Relaxed structures: amorphous Si54B35P11 oxide

A learned potential made each cell by melting and quenching, and DFT then relaxed it at 0 K.

A cell of the glass, with its volume free (B12O66P4Si19), relaxed in r2SCAN+rVV10:
101
Lattice="11.4946 0 0 0 11.4946 0 0 0 11.4946" pbc="T T T"
O 2.233 8.28 0.309
Si 10.287 6.877 0.377
O 8.744 7.291 0.354
Si 7.226 7.726 0.557
B 3.884 0.903 0.713
O 2.704 0.295 1.007
P 10.042 3.962 1.085
O 11.145 8.023 1.109
B 1.119 3.127 1.237
O 7.223 9.292 1.177
O 10.29 5.47 1.263
O 5.026 0.563 1.391
Si 1.116 8.655 1.408
O 1.043 10.265 1.556
O 11.286 3.283 1.687
O 6.577 6.829 1.743
O 8.787 3.548 1.815
B 6.197 0.748 2.022
O 6.909 1.885 2.048
B 2.057 11.084 1.977
O 2.157 3.41 2.058
O 9.274 1.166 2.626
P 7.314 9.748 2.637
O 6.656 11.103 2.778
P 8.301 2.235 2.869
O 1.551 8.094 2.862
O 8.777 9.774 3.043
Si 6.447 7.036 3.327
O 2.42 11.266 3.276
O 6.573 8.711 3.526
Si 2.221 3.933 3.597
O 1.116 5.075 3.764
O 4.976 6.649 3.844
O 3.726 4.535 3.865
O 7.951 2.892 4.122
O 7.563 6.224 4.113
O 11.145 9.564 4.128
Si 0.982 8.614 4.293
O 10.186 5.657 4.354
O 1.96 2.662 4.526
Si 9.583 9.486 4.486
B 2.329 10.866 4.59
P 4.19 5.702 4.821
Si 0.217 5.77 4.907
O 9.184 7.999 4.901
Si 8.912 6.416 4.999
O 2.086 9.577 4.974
O 0.561 7.333 5.142
O 3.103 6.377 5.513
O 9.005 10.542 5.539
O 2.546 0.292 5.559
O 5.303 5.079 5.712
Si 2.287 1.848 5.875
O 0.444 5.027 6.323
O 3.602 2.505 6.543
O 8.73 5.866 6.477
O 5.353 0.893 6.751
O 6.632 10.449 6.752
O 1.029 1.991 6.857
B 4.868 2.133 6.92
Si 8.235 10.329 6.978
B 5.533 11.118 7.189
Si 5.455 4.703 7.32
O 5.674 3.105 7.434
B 0.589 5.665 7.527
O 8.599 8.867 7.479
O 11.215 6.665 7.868
O 8.69 0.006 7.992
O 4.148 5.243 8.042
O 6.703 5.42 7.98
Si 8.286 5.718 8.017
O 4.564 10.585 8.019
Si 0.578 1.818 8.386
O 1.566 5.286 8.382
O 10.958 0.634 8.458
B 9.588 0.801 8.591
O 9.024 4.448 8.711
O 5.643 8.594 8.715
B 8.771 8.432 8.842
B 4.578 9.447 8.783
O 11.326 3.172 8.916
O 8.55 6.975 8.934
Si 2.978 5.277 9.123
Si 11.219 7.571 9.224
O 1.929 1.601 9.271
O 9.104 1.871 9.332
O 10.125 8.724 9.297
O 1.188 8.232 9.394
Si 9.816 3.311 9.475
B 6.564 8.434 9.712
O 7.769 9.049 9.739
O 3.555 9.227 9.671
O 3.067 3.938 10.018
O 3.147 6.583 10.055
Si 2.558 8.08 10.222
Si 2.566 2.487 10.47
O 10.979 6.506 10.476
O 6.204 7.671 10.822
O 9.902 3.678 11.089
O 3.864 1.793 11.175
O 1.297 2.684 11.485

A cell of the glass, with its volume free (B12O64P4Si18), relaxed in r2SCAN+rVV10:
98
Lattice="11.056 0 0 0 11.056 0 0 0 11.056" pbc="T T T"
Si 4.001 0.781 0.008
O 1.281 2.866 0.027
O 1.095 8.983 0.274
O 7.971 0.138 0.439
O 3.768 2.343 0.363
P 2.56 3.341 0.535
O 3.635 8.558 0.516
Si 6.621 10.339 0.496
O 2.783 10.881 0.568
O 5.389 0.321 0.651
Si 9.529 0.485 0.742
Si 9.228 3.549 0.7
O 8.779 8.053 0.745
O 9.63 2.049 1.131
O 7.703 3.914 1.133
O 10.131 4.67 1.443
B 3.696 7.537 1.452
O 4.884 6.912 1.604
O 6.663 9.244 1.693
Si 7.856 8.184 2.047
O 10.119 10.676 1.982
B 6.762 3.609 2.059
O 2.594 3.662 2.079
O 2.619 7.132 2.136
O 5.796 4.54 2.371
B 10.825 5.194 2.463
O 0.106 6.528 2.512
O 7.295 6.739 2.482
O 6.722 2.415 2.679
Si 5.813 6.12 2.657
Si 1.442 7.136 3.21
O 8.76 8.77 3.233
O 8.104 0.32 3.31
O 3.295 1.694 3.266
B 2.752 2.931 3.252
Si 9.281 10.291 3.333
O 5.495 0.285 3.498
O 0.169 4.349 3.501
O 3.237 10.057 3.588
Si 6.825 1.181 3.69
O 1.312 8.61 3.857
Si 3.98 0.409 4.015
B 1.958 9.806 4.03
O 5.364 6.359 4.203
O 2.331 3.547 4.407
O 1.826 6.023 4.368
O 10.178 10.389 4.645
P 1.187 4.614 4.689
O 1.412 10.869 4.707
B 0.135 0.116 5.077
O 6.969 1.74 5.191
O 4.048 0.615 5.611
O 7.528 9.769 5.57
Si 6.019 6.245 5.666
O 7.288 7.278 5.819
O 10.951 1.197 5.868
O 0.631 4.485 6.017
O 6.648 4.785 5.985
P 7.731 8.634 6.458
B 4.587 0.087 6.747
Si 7.074 1.309 6.739
O 4.885 6.568 6.782
O 9.21 8.351 6.914
O 8.554 0.778 7.127
O 5.856 0.325 7.168
Si 10.126 1.19 7.259
Si 7.029 4.238 7.483
O 3.767 10.322 7.507
O 6.825 2.657 7.601
O 8.55 4.634 7.833
O 6.908 8.742 7.77
O 10.242 2.605 7.971
O 10.847 0.031 8.14
B 9.998 8.433 8.054
O 0 7.585 8.181
Si 4.882 6.103 8.344
O 5.998 4.946 8.517
Si 9.783 3.97 8.658
O 11.018 4.989 8.683
O 3.434 5.593 8.801
B 3.528 10.502 8.818
O 9.697 9.3 9.094
Si 0.166 6.438 9.333
O 5.29 7.36 9.279
Si 6.644 8.235 9.294
B 10.294 10.53 9.268
O 3.985 0.57 9.459
O 2.782 9.547 9.503
O 7.89 7.304 9.732
B 2.672 5.52 9.917
O 1.602 6.328 10.08
O 9.275 3.693 10.164
O 6.404 9.557 10.154
O 10.313 0.157 10.43
O 10.079 6.71 10.425
B 8.927 7.372 10.644
O 3.087 4.664 10.951
P 2.438 9.449 11.044

A cell of the glass, with its volume free (B13O65P3Si19), relaxed in r2SCAN+rVV10:
100
Lattice="11.1689 0 0 0 11.1689 0 0 0 11.1689" pbc="T T T"
O 10.654 9.248 0.089
Si 9.107 5.617 0.228
O 7.495 5.714 0.196
O 0.88 7.166 0.225
O 4.554 10.601 0.479
O 5.695 3.807 0.557
O 0.181 2.68 0.819
O 9.64 7.063 0.806
B 5.471 9.657 0.796
B 1.221 1.834 0.987
Si 5.076 2.41 1.022
P 10.918 7.933 0.978
O 9.373 4.331 1.173
Si 6.324 5.178 1.187
O 5.193 6.305 1.287
O 3.279 7.642 1.258
O 6.067 1.504 1.909
O 3.687 2.621 1.852
Si 10.637 3.667 1.909
B 4.301 7.062 1.972
O 5.688 9.281 2.091
O 1.659 1.493 2.249
O 0.425 4.924 2.3
O 0.034 8.294 2.357
B 2.99 1.628 2.513
O 6.822 4.8 2.674
B 6.522 9.706 3.074
B 6.129 1.11 3.244
O 10.193 2.786 3.187
O 4.354 7.258 3.34
O 3.641 0.853 3.418
O 8.944 6.014 3.555
O 2.309 6.232 3.59
O 7.415 8.792 3.574
O 6.486 10.995 3.564
Si 0.908 5.489 3.748
Si 7.698 5.085 3.988
B 3.225 7.098 4.102
O 5.992 2.031 4.264
B 9.764 6.867 4.264
O 11.033 6.437 4.526
Si 9.39 2.587 4.569
O 8.208 3.682 4.612
O 1.121 4.119 4.565
B 8.274 8.88 4.641
O 8.871 1.058 4.692
O 9.32 8.029 4.808
Si 3.173 0.634 4.961
O 6.879 5.832 5.136
O 2.763 10.272 5.138
O 1.986 1.708 5.191
O 3.052 7.7 5.317
Si 1.998 3.278 5.586
O 3.465 3.935 5.626
O 8.089 9.852 5.58
Si 5.759 1.806 5.883
O 10.266 2.789 5.905
Si 8.304 0.207 5.962
O 4.37 0.978 5.987
Si 3.365 9.099 6.071
B 6.246 6.329 6.212
O 4.983 9.281 6.305
O 6.98 0.955 6.501
O 5.094 5.766 6.67
O 5.587 3.162 6.778
Si 4.438 4.32 6.867
O 6.71 7.431 6.868
O 1.357 3.381 7.062
O 9.412 0.167 7.171
Si 10.976 3.043 7.305
Si 5.864 8.64 7.535
O 2.648 9.251 7.522
O 10.232 4.225 8.089
O 11.032 1.679 8.216
O 3.544 4.498 8.204
O 6.941 9.563 8.32
P 9.815 0.765 8.551
O 4.74 8.314 8.678
Si 3.451 9.308 8.941
O 9.852 8.264 9.036
B 10.783 4.888 9.153
O 8.746 1.391 9.309
O 0.979 4.961 9.271
O 10.578 10.726 9.281
O 3.886 10.823 9.336
Si 2.569 4.747 9.47
P 9.862 9.435 9.89
Si 6.943 10.049 9.871
O 6.129 0.26 10.023
O 9.917 5.419 10.042
O 2.547 8.654 10.101
O 3.033 6.043 10.316
B 4.748 0.114 10.389
O 2.813 3.428 10.363
O 8.507 10.02 10.367
B 2.994 2.149 10.688
O 4.364 1.676 10.794
O 6.252 9.068 10.985
O 1.973 1.354 11.091
Si 2.481 7.367 11.054

A cell of the glass, with its volume free (B12O66P4Si19), relaxed in r2SCAN+rVV10:
101
Lattice="11.2112 0 0 0 11.2112 0 0 0 11.2112" pbc="T T T"
P 9.415 1.198 0.113
O 3.51 1.927 0.176
O 1.099 2.898 0.16
Si 7.768 10.074 0.217
O 0.883 5.497 0.252
B 0.216 6.688 0.348
O 9.158 2.699 0.561
O 9.046 5.191 0.614
B 4.692 6.833 0.632
O 8.191 0.405 0.655
O 5.59 7.853 0.782
O 10.59 0.761 1.033
Si 2.334 2.479 1.131
O 7.027 9.529 1.539
O 4.346 6 1.631
O 0.368 7.309 1.554
B 6.145 8.522 1.83
O 2.855 3.752 1.922
O 1.729 1.341 2.113
O 6.119 3.584 2.051
Si 0.328 0.578 2.337
O 0.555 10.182 2.46
Si 3.475 5.07 2.586
O 2.874 9.11 2.577
Si 0.844 6.723 2.994
O 5.868 8.22 3.126
O 2.253 5.956 3.159
P 1.64 9.399 3.289
P 5.914 3.904 3.452
O 10.89 5.787 3.585
O 10.812 1.08 3.691
O 9.059 4.288 3.737
B 10.414 4.522 3.703
O 0.009 3.419 3.79
O 4.482 4.508 3.771
O 0.903 8.123 3.866
O 6.832 5.02 4.083
B 10.732 2.257 4.375
O 6.155 2.667 4.39
B 8.173 5.11 4.351
O 8.199 8.11 4.411
Si 6.615 8.464 4.527
O 1.76 10.303 4.556
O 6.421 9.957 5.103
O 8.616 5.956 5.32
B 8.734 7.307 5.402
B 5.962 2.058 5.614
O 10.197 2.267 5.628
O 6.06 7.454 5.653
O 6.831 1.09 6.001
O 3.533 7.051 6.138
Si 1.209 10.262 6.09
O 10.844 10 6.265
O 4.952 2.481 6.439
O 5.326 5.072 6.438
Si 6.894 10.744 6.437
O 9.328 7.839 6.495
O 1.627 0.523 6.609
Si 5.045 6.648 6.573
O 10.946 4.581 6.703
O 0.977 6.584 6.714
B 0.928 5.218 6.81
O 1.984 9.07 6.838
O 8.372 10.31 6.921
Si 10.345 3.1 7.015
O 2.121 4.523 7.004
Si 2.274 7.507 7.048
Si 9.634 9.311 7.101
Si 5.182 3.777 7.384
O 8.894 3.274 7.689
O 5.881 10.407 7.654
O 0.195 2.308 7.939
Si 1.265 1.123 8.069
O 6.581 3.542 8.136
O 5.251 7.009 8.15
B 2.64 4.27 8.247
O 3.961 3.984 8.424
B 7.867 3.547 8.533
O 2.688 7.332 8.61
O 9.985 9.01 8.648
O 2.583 1.65 8.853
O 0.713 11.062 8.896
Si 4.173 7.536 9.248
Si 5.526 10.303 9.223
O 1.804 4.409 9.309
O 4.483 9.099 9.486
O 4.794 0.455 9.678
O 9.644 1.042 9.894
O 8.026 3.868 9.879
O 10.445 4.035 10.026
Si 3.337 0.944 10.124
O 6.861 10.11 10.103
B 1.184 10.524 10.062
Si 10.338 8.767 10.202
Si 0.792 4.217 10.508
O 10.743 7.219 10.504
O 4.165 6.657 10.594
O 2.365 10.937 10.613
O 0.459 9.566 10.67
P 9.151 4.06 10.923
O 9.095 9.219 11.129

A cell of the glass, with its volume free (B12O66P4Si19), relaxed in r2SCAN+rVV10:
101
Lattice="11.1742 0 0 0 11.1742 0 0 0 11.1742" pbc="T T T"
P 2.714 1.998 0.101
O 7.618 8.88 0.191
O 4.676 9.664 0.361
O 3.489 0.648 0.492
Si 11.146 7.351 0.715
Si 8.553 2.439 1.24
O 7.977 6.032 1.238
B 7.817 9.706 1.248
O 3.086 2.871 1.323
O 9.346 3.865 1.399
O 10.523 6.037 1.492
O 9.064 10.175 1.488
P 9.144 5.376 1.81
O 0.362 8.452 1.813
O 9.513 1.31 1.891
Si 5.247 9.43 1.885
B 9.908 11.161 1.884
O 7.119 2.511 2.003
O 6.743 10.022 2.018
O 5.105 7.861 2.217
O 11.168 10.82 2.278
B 0.715 9.651 2.38
Si 3.209 2.545 2.924
O 4.363 10.311 2.87
O 1.857 9.689 3.147
O 2.642 1.07 3.208
O 4.781 2.703 3.285
Si 6.345 2.368 3.425
O 9.09 5.288 3.39
B 5.31 7.205 3.391
O 2.24 3.634 3.578
Si 2.999 10.722 3.611
O 0.03 4.369 3.776
O 6.614 0.865 4.01
O 4.254 6.544 3.984
O 6.545 7.284 4.007
B 9.912 4.476 4.168
B 1.133 3.844 4.359
O 7.106 3.366 4.481
O 8.305 10.485 4.634
B 7.779 0.573 4.679
B 8.289 2.915 5.034
O 9.379 3.726 5.169
O 3.411 10.654 5.188
O 8.477 1.579 5.318
O 9.584 8.608 5.315
Si 4.112 6.042 5.528
Si 6.801 7.048 5.588
B 8.987 9.823 5.613
O 0.415 10.8 5.643
O 1.207 3.608 5.703
O 3.675 4.528 5.688
O 3.324 2.008 5.784
O 8.258 6.482 5.991
O 5.618 6.093 6.149
O 10.934 6.223 6.184
Si 9.65 7.283 6.23
Si 2.704 3.407 6.291
O 3.012 6.958 6.305
Si 3.497 0.538 6.401
O 6.615 8.457 6.388
O 8.906 10.245 6.902
P 0.972 10.525 6.966
O 1.513 9.041 7.106
O 4.853 0.589 7.288
O 2.216 0.214 7.384
Si 2.834 8.125 7.416
O 4.192 8.991 7.355
B 11.068 6.509 7.569
Si 5.73 8.626 7.736
O 10.122 7.516 7.815
O 2.674 3.443 7.89
O 11.157 10.78 8.143
Si 9.51 10.805 8.27
O 8.878 1.097 8.547
O 0.719 5.939 8.467
O 6.295 9.909 8.522
O 7.299 3.221 8.597
O 5.708 7.281 8.644
Si 5.392 0.055 8.721
O 5.083 4.132 8.714
B 6.436 4.251 8.878
O 2.674 7.536 8.902
B 6.87 6.72 9.127
Si 3.565 3.869 9.156
O 7.015 5.392 9.323
O 7.953 7.515 9.257
Si 7.734 1.88 9.379
O 6.331 1.056 9.538
O 9.141 9.888 9.516
O 4.017 10.833 9.508
Si 1.827 6.352 9.608
O 2.826 5.103 9.875
O 3.644 2.585 10.163
Si 8.727 8.512 10.237
O 10.054 7.867 10.846
O 1.314 1.847 10.928
O 8.283 2.176 10.859
O 2.187 9.751 10.918
P 3.473 10.42 10.902
O 1.22 6.79 11.024
